Relaxed structures: P63/mmc Ti3SiC2(0001) on Fm-3m ThN(100)

5 cells of Ti3SiC2(0001) on 3 of ThN(100), with [1-100] along [001]; the film is strained by +1.0% and −2.8% in the plane and +0.7% along its normal. The learned potential PET-MAD placed the film on the substrate, for up to three pairs of terminations. DFT then relaxed up to 6 Å on each side of the interface, with the rest of the substrate held and the rest of the film rigid, and the same atoms of each slab alone.

The interface (20 C, 15 N, 10 Si, 15 Th and 30 Ti atoms), relaxed in r2SCAN+rVV10:
90
Lattice="3.649 3.649 0 -7.298 3.649 0 0 0 43.2" pbc="T T F"
N -1.819 1.828 7.349
Th -3.646 3.646 7.28
Th 0.003 3.646 7.28
N -5.468 5.477 7.349
N -1.819 5.477 7.349
Th -3.647 7.295 7.28
N -7.295 3.65 9.658
N -3.646 3.65 9.658
N 0.003 3.65 9.658
Th -1.822 1.822 9.8
Th -5.471 5.471 9.8
Th -1.822 5.471 9.8
Th 0 0 12.303
N -1.825 1.824 12.303
N 1.825 1.825 12.303
Th -3.649 3.649 12.303
Th 0 3.649 12.303
N -1.824 5.473 12.303
Th -1.833 1.817 14.873
Th -5.476 5.466 14.896
Th -1.833 5.473 14.895
N -3.66 3.646 15.035
N -0.001 3.65 14.982
N -3.655 7.291 15.035
N -1.733 1.918 17.144
N 1.804 1.857 17.192
N -1.79 5.452 17.191
Th -3.639 3.62 17.696
Th -0.04 3.612 17.678
Th 3.615 3.662 17.7
Si -2.375 1.256 20.195
Si -5.554 3.511 20.216
Si -3.785 5.383 20.215
Si 0.186 1.774 20.261
Si -1.859 3.837 20.258
Ti -0.929 0.498 22.304
Ti -3.136 2.706 22.301
Ti -0.197 3.439 22.283
Ti -5.337 4.909 22.351
Ti -2.378 5.598 22.353
C -1.433 2.207 23.403
C 1.486 2.953 23.419
C -6.547 3.667 23.436
C -3.62 4.39 23.439
C -0.686 5.125 23.418
Ti 0.262 1.725 24.715
Ti -4.835 3.18 24.723
Ti -1.912 3.9 24.714
Ti 1.003 4.641 24.707
Ti -4.107 6.099 24.722
C -0.946 0.501 25.995
C -3.136 2.691 25.995
C -0.216 3.42 25.995
C -5.325 4.88 25.995
C -2.406 5.61 25.995
Ti -1.437 2.2 27.112
Ti 1.482 2.93 27.112
Ti -6.546 3.66 27.112
Ti -3.627 4.39 27.112
Ti -0.707 5.12 27.112
Si 0.248 1.695 29.148
Si -4.86 3.155 29.148
Si -1.941 3.885 29.148
Si 0.978 4.614 29.148
Si -4.13 6.074 29.148
Ti -1.439 2.199 31.185
Ti 1.48 2.929 31.185
Ti -6.548 3.658 31.185
Ti -3.629 4.388 31.185
Ti -0.709 5.118 31.185
C -0.948 0.5 32.293
C -3.137 2.689 32.293
C -0.218 3.419 32.293
C -5.327 4.878 32.293
C -2.407 5.608 32.293
Ti 0.27 1.72 33.578
Ti -4.839 3.18 33.578
Ti -1.919 3.909 33.578
Ti 1 4.639 33.578
Ti -4.109 6.099 33.578
C -1.43 2.208 34.895
C 1.49 2.938 34.895
C -6.538 3.667 34.895
C -3.619 4.397 34.895
C -0.7 5.127 34.895
Ti -0.936 0.512 35.965
Ti -3.125 2.701 35.965
Ti -0.206 3.431 35.965
Ti -5.315 4.891 35.965
Ti -2.395 5.62 35.965

The strained slab of P63/mmc Ti3SiC2(0001) alone (20 C, 10 Si and 30 Ti atoms), relaxed in r2SCAN+rVV10:
60
Lattice="3.649 3.649 0 -7.298 3.649 0 0 0 30.24" pbc="T T F"
Si -6.191 3.759 7.143
Si 0.85 2.384 7.314
Si -4.424 2.27 7.35
Si -2.357 4.02 7.356
Si -4.071 5.723 7.389
Ti 2.739 4.103 9.433
Ti -3.126 2.707 9.544
Ti -0.249 3.476 9.456
Ti -5.317 4.886 9.555
Ti -2.416 5.628 9.552
C -1.411 2.201 10.537
C 1.487 2.952 10.587
C -6.568 3.673 10.615
C -3.626 4.38 10.639
C -0.711 5.125 10.632
Ti 0.262 1.726 11.877
Ti -4.838 3.177 11.922
Ti -1.914 3.908 11.911
Ti 1.006 4.625 11.881
Ti -4.123 6.105 11.913
C -0.95 0.5 13.177
C -3.139 2.689 13.177
C -0.22 3.419 13.177
C -5.329 4.878 13.177
C -2.409 5.608 13.177
Ti -1.441 2.199 14.294
Ti 1.478 2.929 14.294
Ti -6.549 3.658 14.294
Ti -3.63 4.388 14.294
Ti -0.711 5.118 14.294
Si 0.245 1.694 16.331
Si -4.864 3.153 16.331
Si -1.945 3.883 16.331
Si 0.975 4.613 16.331
Si -4.134 6.072 16.331
Ti -1.443 2.197 18.367
Ti 1.476 2.927 18.367
Ti -6.551 3.657 18.367
Ti -3.632 4.386 18.367
Ti -0.713 5.116 18.367
C -0.951 0.498 19.476
C -3.141 2.687 19.476
C -0.222 3.417 19.476
C -5.33 4.877 19.476
C -2.411 5.607 19.476
Ti 0.266 1.718 20.76
Ti -4.842 3.178 20.76
Ti -1.923 3.908 20.76
Ti 0.996 4.638 20.76
Ti -4.112 6.097 20.76
C -1.433 2.206 22.078
C 1.486 2.936 22.078
C -6.542 3.666 22.078
C -3.623 4.395 22.078
C -0.703 5.125 22.078
Ti -0.939 0.51 23.147
Ti -3.129 2.7 23.147
Ti -0.21 3.429 23.147
Ti -5.318 4.889 23.147
Ti -2.399 5.619 23.147

The interface (20 C, 15 N, 10 Si, 15 Th and 30 Ti atoms), relaxed in r2SCAN+rVV10:
90
Lattice="3.649 3.649 0 -7.298 3.649 0 0 0 43.2" pbc="T T F"
Th -3.646 3.646 7.5
Th 0.003 3.646 7.5
Th -3.647 7.295 7.5
N -1.819 1.828 7.569
N -5.468 5.477 7.569
N -1.819 5.477 7.569
N -7.295 3.65 9.878
N -3.646 3.65 9.878
N 0.003 3.65 9.878
Th -1.822 1.822 10.02
Th -5.471 5.471 10.02
Th -1.822 5.471 10.02
Th 0 0 12.523
N -1.825 1.824 12.523
N 1.825 1.825 12.523
Th -3.649 3.649 12.523
Th 0 3.649 12.523
N -1.824 5.473 12.523
Th -1.821 1.828 15.079
Th 1.801 1.841 15.053
N -3.681 3.683 15.096
Th -1.809 5.45 15.052
N -3.613 7.266 15.096
N 0 3.651 15.187
Th -3.663 3.624 17.519
Th 3.625 3.639 17.519
N -5.397 5.369 17.545
N -1.932 5.55 17.547
Th -0.007 3.643 17.614
N -1.824 1.827 17.853
Ti -5.207 5.176 19.808
Ti -2.125 5.741 19.807
Ti -0.807 0.832 19.97
Ti -2.822 2.848 19.972
Ti 0.002 3.655 20.15
C -4.617 3.415 20.907
C -3.884 6.334 20.902
C -2.424 1.229 21.13
C 0.497 1.939 21.082
C -1.713 4.148 21.085
Ti 1.739 3.153 22.35
Ti -6.308 3.883 22.276
Ti -3.418 4.642 22.277
Ti -1.208 2.444 22.389
Ti -0.5 5.391 22.351
C -0.712 0.736 23.609
C -2.916 2.941 23.609
C 0.014 3.666 23.626
C -5.099 5.114 23.592
C -2.189 5.852 23.592
Ti -2.417 1.234 24.719
Ti 0.502 1.964 24.719
Ti -4.607 3.423 24.719
Ti -1.688 4.153 24.719
Ti -3.877 6.342 24.719
Si -1.18 2.471 26.753
Si 1.739 3.201 26.753
Si -6.289 3.931 26.753
Si -3.37 4.661 26.753
Si -0.451 5.39 26.753
Ti -2.415 1.236 28.788
Ti 0.505 1.966 28.788
Ti -4.604 3.426 28.788
Ti -1.685 4.155 28.788
Ti -3.874 6.345 28.788
C -0.717 0.744 29.907
C -2.906 2.933 29.907
C 0.013 3.663 29.907
C -5.096 5.123 29.907
C -2.176 5.852 29.907
Ti -1.208 2.445 31.199
Ti 1.711 3.175 31.199
Ti -6.317 3.905 31.199
Ti -3.398 4.635 31.199
Ti -0.479 5.364 31.199
C -2.426 1.225 32.481
C 0.493 1.955 32.481
C -4.616 3.414 32.481
C -1.696 4.144 32.481
C -3.886 6.333 32.481
Ti -0.728 0.736 33.609
Ti -2.917 2.925 33.609
Ti 0.002 3.655 33.609
Ti -5.107 5.115 33.609
Ti -2.188 5.844 33.609
Si -1.235 2.422 35.73
Si 1.684 3.152 35.73
Si -6.344 3.881 35.73
Si -3.425 4.611 35.73
Si -0.505 5.341 35.73

The strained slab of P63/mmc Ti3SiC2(0001) alone (20 C, 10 Si and 30 Ti atoms), relaxed in r2SCAN+rVV10:
60
Lattice="3.649 3.649 0 -7.298 3.649 0 0 0 28.8" pbc="T T F"
Ti -0.736 0.735 6.529
Ti -2.925 2.925 6.529
Ti -0.006 3.655 6.529
Ti -5.115 5.114 6.529
Ti -2.196 5.844 6.529
C -2.433 1.227 7.575
C 0.486 1.956 7.575
C -4.623 3.416 7.575
C -1.704 4.146 7.575
C -3.893 6.335 7.575
Ti -1.216 2.442 8.907
Ti 1.703 3.172 8.907
Ti -6.325 3.902 8.907
Ti -3.406 4.632 8.907
Ti -0.487 5.362 8.907
C -0.727 0.742 10.177
C -2.916 2.932 10.177
C 0.003 3.661 10.177
C -5.106 5.121 10.177
C -2.187 5.851 10.177
Ti -2.423 1.233 11.284
Ti 0.496 1.963 11.284
Ti -4.613 3.422 11.284
Ti -1.693 4.152 11.284
Ti -3.883 6.342 11.284
Si -1.186 2.47 13.319
Si 1.733 3.2 13.319
Si -6.295 3.93 13.319
Si -3.376 4.66 13.319
Si -0.456 5.39 13.319
Ti -2.42 1.235 15.354
Ti 0.499 1.965 15.354
Ti -4.61 3.425 15.354
Ti -1.691 4.155 15.354
Ti -3.88 6.344 15.354
C -0.723 0.743 16.472
C -2.912 2.932 16.472
C 0.007 3.662 16.472
C -5.101 5.122 16.472
C -2.182 5.852 16.472
Ti -1.214 2.444 17.764
Ti 1.705 3.174 17.764
Ti -6.323 3.904 17.764
Ti -3.404 4.634 17.764
Ti -0.484 5.364 17.764
C -2.432 1.224 19.047
C 0.487 1.954 19.047
C -4.621 3.413 19.047
C -1.702 4.143 19.047
C -3.892 6.332 19.047
Ti -0.734 0.735 20.175
Ti -2.923 2.925 20.175
Ti -0.004 3.654 20.175
Ti -5.112 5.114 20.175
Ti -2.193 5.844 20.175
Si -1.241 2.421 22.296
Si 1.678 3.151 22.296
Si -6.35 3.881 22.296
Si -3.43 4.611 22.296
Si -0.511 5.34 22.296
